Relaxed crystal structures

LuW15O48 (P1), relaxed in r2SCAN+U:
{"group": "P1", "cell": {"a": 10.895, "b": 10.758, "c": 10.708, "alpha": 61.09, "beta": 60.02, "gamma": 58.89}, "sites": [["Lu", "1a", 0.2532, -0.0119, 0.262], ["W", "1a", 0.0274, 0.2589, 0.9881], ["W", "1a", 0.5312, 0.7568, 0.4958], ["W", "1a", 0.7434, 0.4754, 0.7785], ["W", "1a", 0.4734, 0.2495, 0.5027], ["W", "1a", 0.9726, 0.7496, 0.0028], ["W", "1a", 0.2541, 0.5281, 0.2215], ["W", "1a", 0.7533, 0.0308, 0.7227], ["W", "1a", 0.2817, 0.4964, 0.7557], ["W", "1a", 0.782, -0.0017, 0.2532], ["W", "1a", 0.5083, 0.2247, 0.0276], ["W", "1a", 1.0052, 0.717, 0.5321], ["W", "1a", 0.2218, 0.001, 0.7501], ["W", "1a", 0.7235, 0.5005, 0.2473], ["W", "1a", 1.0003, 0.2864, 0.471], ["W", "1a", 0.5008, 0.7831, 0.9656], ["O", "1a", 0.1307, 0.1024, 0.8964], ["O", "1a", 0.6251, 0.6114, 0.3915], ["O", "1a", 0.1468, 0.1361, 0.392], ["O", "1a", 0.6552, 0.6249, 0.8724], ["O", "1a", 0.8836, 0.8874, 0.1132], ["O", "1a", 0.3871, 0.3844, 0.6161], ["O", "1a", 0.3574, 0.3592, 0.1435], ["O", "1a", 0.866, 0.8629, 0.6367], ["O", "1a", 0.3516, 0.8567, 0.1178], ["O", "1a", 0.8461, 0.3735, 0.6336], ["O", "1a", 0.3677, 0.8992, 0.5985], ["O", "1a", 0.8692, 0.3972, 0.1033], ["O", "1a", 0.6432, 0.1445, 0.8581], ["O", "1a", 0.1442, 0.644, 0.3597], ["O", "1a", 0.1171, 0.614, 0.8869], ["O", "1a", 0.6189, 0.1176, 0.3838], ["O", "1a", 0.1322, 0.1698, 0.1104], ["O", "1a", 0.6387, 0.6486, 0.6237], ["O", "1a", 0.3794, 0.8089, 0.4145], ["O", "1a", 0.8687, 0.3417, 0.8891], ["O", "1a", 0.3643, 0.3756, 0.377], ["O", "1a", 0.8651, 0.8742, 0.8756], ["O", "1a", 0.1265, 0.6388, 0.1144], ["O", "1a", 0.6282, 0.1369, 0.6133], ["O", "1a", 0.3649, 0.348, 0.8981], ["O", "1a", 0.8629, 0.8489, 0.3941], ["O", "1a", 0.6481, 0.1452, 0.1139], ["O", "1a", 0.1439, 0.6322, 0.6217], ["O", "1a", 0.1067, 0.1518, 0.6374], ["O", "1a", 0.6155, 0.6441, 0.1251], ["O", "1a", 0.8773, 0.3727, 0.3609], ["O", "1a", 0.3884, 0.864, 0.8467], ["O", "1a", 0.8947, 0.11, 0.1586], ["O", "1a", 0.3951, 0.6042, 0.67], ["O", "1a", 0.435, 0.079, 0.1286], ["O", "1a", 0.9092, 0.5859, 0.6346], ["O", "1a", 0.6207, 0.3774, 0.3571], ["O", "1a", 0.1218, 0.8754, 0.8558], ["O", "1a", 0.0953, 0.4159, 0.3796], ["O", "1a", 0.6028, 0.9067, 0.8729], ["O", "1a", 0.0743, 0.8942, 0.3886], ["O", "1a", 0.5933, 0.4041, 0.8832], ["O", "1a", 0.6264, 0.8817, 0.3524], ["O", "1a", 0.124, 0.3822, 0.8447], ["O", "1a", 0.8884, 0.1183, 0.609], ["O", "1a", 0.3957, 0.6069, 0.102], ["O", "1a", 0.8627, 0.6353, 0.1352], ["O", "1a", 0.364, 0.1343, 0.6338]]}

LuWO5 (C2/c), relaxed in r2SCAN+U:
{"group": "C2/c", "cell": {"a": 8.537, "b": 8.081, "c": 8.536, "beta": 121.15}, "sites": [["Lu", "4b", 0, 0.5, 0], ["W", "4e", 0, 0.1117, 0.25], ["O", "8f", 0.2018, -0.0113, 0.3385], ["O", "8f", -0.0193, 0.2402, 0.0727], ["O", "4e", 0, 0.5745, 0.25]]}

LuWO5 (C2/c), relaxed in HSE06:
{"group": "C2/c", "cell": {"a": 8.391, "b": 8.644, "c": 8.633, "beta": 119.56}, "sites": [["Lu", "4b", 0, 0.5, 0], ["W", "4e", 0, 0.136, 0.25], ["O", "8f", 0.2002, 0.0198, 0.3508], ["O", "8f", 0.0052, 0.2562, 0.0877], ["O", "4e", 0, 0.5698, 0.25]]}
